Relaxed structures from a DFT study of the 180° domain wall on (10-10) in wurtzite Al0.500Mg0.250Hf0.250N

They can include metastable forms and reference structures, such as a clean host or a free molecule. Learned potentials proposed many of the starting structures, and made any amorphous part.

The alloy with the wall at one place (54 Al, 27 Hf, 27 Mg and 108 N atoms), relaxed in r2SCAN+rVV10:
216
Lattice="10.0016 0 0 0 9.9484 0 -0.0322 1.6285 25.9047" pbc="T T T"
N 2.753 2.462 0.818
Al 4.635 2.362 0.947
N 7.658 5.643 0.946
N 2.623 8.927 0.91
Al 4.627 9.062 0.938
N 7.658 9.067 0.865
Hf 4.896 5.821 0.972
Mg 9.791 8.982 0.976
N 7.734 2.481 1.136
Al 9.711 2.502 1.075
Al 9.617 5.725 1.051
N 2.816 5.877 1.07
N 5.076 0.76 1.814
N 0.184 0.889 1.836
N 5.317 3.93 1.795
Hf 2.194 0.766 1.88
N 0.076 4.12 1.947
Mg 2.131 4.106 1.885
Al 7.268 4.126 1.892
N 5.181 7.566 1.949
Hf 7.166 0.661 1.956
Al 2.118 7.404 1.964
Mg 7.305 7.411 1.965
N 0.234 7.219 2.054
Hf 4.819 4.022 3.799
N 2.797 4.077 3.847
N 7.608 4.237 3.759
Al 9.612 4.152 3.768
N 2.773 7.488 3.789
Al 4.69 7.527 3.779
Mg 4.657 0.631 3.922
Mg 9.81 0.631 3.856
N 2.555 0.663 3.868
Al 9.651 7.374 3.873
N 7.657 0.547 3.966
N 7.797 7.361 3.971
N 9.819 2.554 4.71
N 5.266 5.847 4.654
Mg 1.998 2.388 4.807
Hf 7.605 2.413 4.817
N 0.13 5.68 4.793
Hf 2.193 5.767 4.787
Al 7.228 5.819 4.756
N 0.266 8.845 4.846
N 5.31 8.88 4.795
Al 2.132 9.054 4.847
N 5.35 2.412 4.885
Al 7.15 8.876 4.855
N 2.632 9.129 6.632
N 2.859 5.6 6.717
N 7.596 5.651 6.685
Al 9.609 5.736 6.678
Hf 4.893 5.766 6.733
N 7.779 8.845 6.692
Al 9.739 8.85 6.66
Mg 4.668 8.98 6.71
Hf 4.66 2.338 6.811
Mg 9.891 2.428 6.768
N 2.558 2.359 6.886
N 7.715 2.528 6.851
N 0.112 7.269 7.528
Al 2.038 0.595 7.647
N 0.285 4.249 7.623
N 0.074 0.542 7.723
N 5.409 0.702 7.656
Hf 7.433 0.688 7.67
Al 2.168 4.094 7.673
Al 7.206 4.08 7.745
Al 7.286 7.305 7.708
Mg 2.168 7.42 7.695
N 5.311 4.061 7.803
N 5.35 7.341 7.857
N 2.789 4.081 9.438
Mg 4.714 0.62 9.546
Mg 9.834 7.269 9.547
N 2.605 10.492 9.493
Al 9.794 0.702 9.604
N 7.652 4.038 9.603
Al 4.688 4.103 9.631
Hf 9.746 4.064 9.591
N 7.726 7.199 9.56
Al 4.649 7.318 9.618
N 2.792 7.486 9.648
N 7.81 0.85 9.696
N 0.329 2.29 10.435
N 5.142 2.463 10.401
Hf 2.396 2.338 10.457
Al 7.134 5.654 10.522
N 5.401 8.867 10.534
Al 2.082 8.955 10.472
Hf 7.456 8.953 10.549
Al 7.033 2.437 10.567
N 5.217 5.705 10.562
Mg 2.301 5.765 10.606
N 0.117 9.098 10.64
N 0.251 5.621 10.67
N 7.792 5.571 12.328
N 7.575 2.382 12.397
Mg 4.817 2.502 12.423
Al 9.748 5.616 12.443
Hf 4.723 8.92 12.425
N 2.651 8.953 12.386
N 2.708 2.341 12.46
Mg 9.68 2.416 12.462
Al 4.671 5.624 12.466
Al 9.758 9.009 12.502
N 2.845 5.808 12.563
N 7.773 9.098 12.605
N 5.367 4.181 13.342
N 0.153 7.338 13.264
Al 2.105 7.274 13.341
Al 7.224 0.848 13.384
Al 7.202 4.009 13.371
Hf 7.41 7.219 13.439
N 5.344 7.253 13.44
N 5.286 10.631 13.373
N 0.117 4.133 13.46
Mg 2.183 4.095 13.473
N 0.156 10.544 13.538
Hf 2.175 10.68 13.481
Al 9.681 4.025 15.248
Al 4.662 7.322 15.24
N 2.727 7.422 15.151
Mg 4.787 4.062 15.26
N 7.711 4.075 15.308
Mg 9.897 7.278 15.316
N 7.66 10.845 15.275
N 7.763 7.152 15.421
Hf 4.827 10.774 15.366
Al 9.636 10.787 15.357
N 2.759 3.896 15.466
N 2.784 10.803 15.452
N 0.193 2.409 16.131
N 5.295 8.914 16.096
N 0.391 5.525 16.208
Al 7.244 2.534 16.299
Hf 2.493 5.645 16.317
Al 7.062 5.613 16.281
N 5.096 5.844 16.257
Mg 2.135 9.049 16.275
Hf 7.592 8.981 16.296
Al 2.107 2.43 16.369
N 5.365 2.448 16.398
N 9.866 9.155 16.406
N 7.472 5.585 18.116
Hf 4.954 8.981 18.147
Hf 0.032 5.652 18.209
Mg 0.185 2.365 18.254
N 2.289 2.384 18.271
Al 5.286 2.458 18.269
N 7.276 2.479 18.265
Mg 5.253 5.593 18.282
N 7.059 8.979 18.25
Al 0.364 9.082 18.293
N 2.235 5.658 18.441
N 2.36 9.006 18.375
N 4.733 10.774 19.038
N 9.812 7.496 19.142
Al 7.782 4.073 19.188
N 4.612 7.304 19.242
Mg 7.733 7.305 19.18
N 9.716 10.539 19.191
Hf 7.729 10.65 19.23
Al 2.783 10.778 19.214
Al 2.797 3.938 19.263
N 4.699 3.901 19.274
N 9.633 4.035 19.266
Al 2.692 7.312 19.286
N 7.145 4.192 21.027
N 2.344 3.977 21.123
Al 5.218 3.998 21.062
Hf 5.299 7.362 21.142
N 2.473 10.741 21.113
Mg 5.048 10.703 21.128
Mg 0.277 3.97 21.179
N 2.248 7.332 21.184
Hf 0.155 7.369 21.181
N 7.392 7.363 21.248
N 7.194 10.534 21.177
Mg 0.337 10.742 21.176
Al 2.709 5.585 21.979
N 4.616 5.594 21.951
Al 2.785 9.099 22.046
Al 2.886 2.423 22.098
Hf 7.607 2.38 22.099
N 9.542 2.39 22.131
Al 7.816 5.674 22.051
N 4.623 8.95 22.064
N 4.845 2.529 22.201
Al 7.823 9.046 22.188
N 9.729 9.017 22.205
N 9.691 5.695 22.279
N 7.138 5.667 23.829
N 2.357 2.399 23.946
N 2.317 5.556 23.892
Hf 5.1 5.666 23.93
N 7.312 9.118 23.938
N 2.202 9.167 23.877
Mg 0.284 2.362 24.019
Al 0.323 5.649 24.046
Al 0.259 9.111 24.003
Mg 5.293 9.149 23.977
Al 5.218 2.306 24.057
N 7.153 2.278 24.14
Mg 7.822 7.413 24.828
Al 2.78 3.947 24.855
Hf 2.426 7.423 24.947
N 4.6 7.38 24.873
Al 7.887 10.582 24.917
N 9.748 10.583 24.885
Al 2.749 10.731 24.855
N 4.832 3.947 24.977
Hf 7.695 4.056 24.985
N 0.143 7.344 25.009
N 4.63 10.774 24.984
N 9.726 4.199 25.052
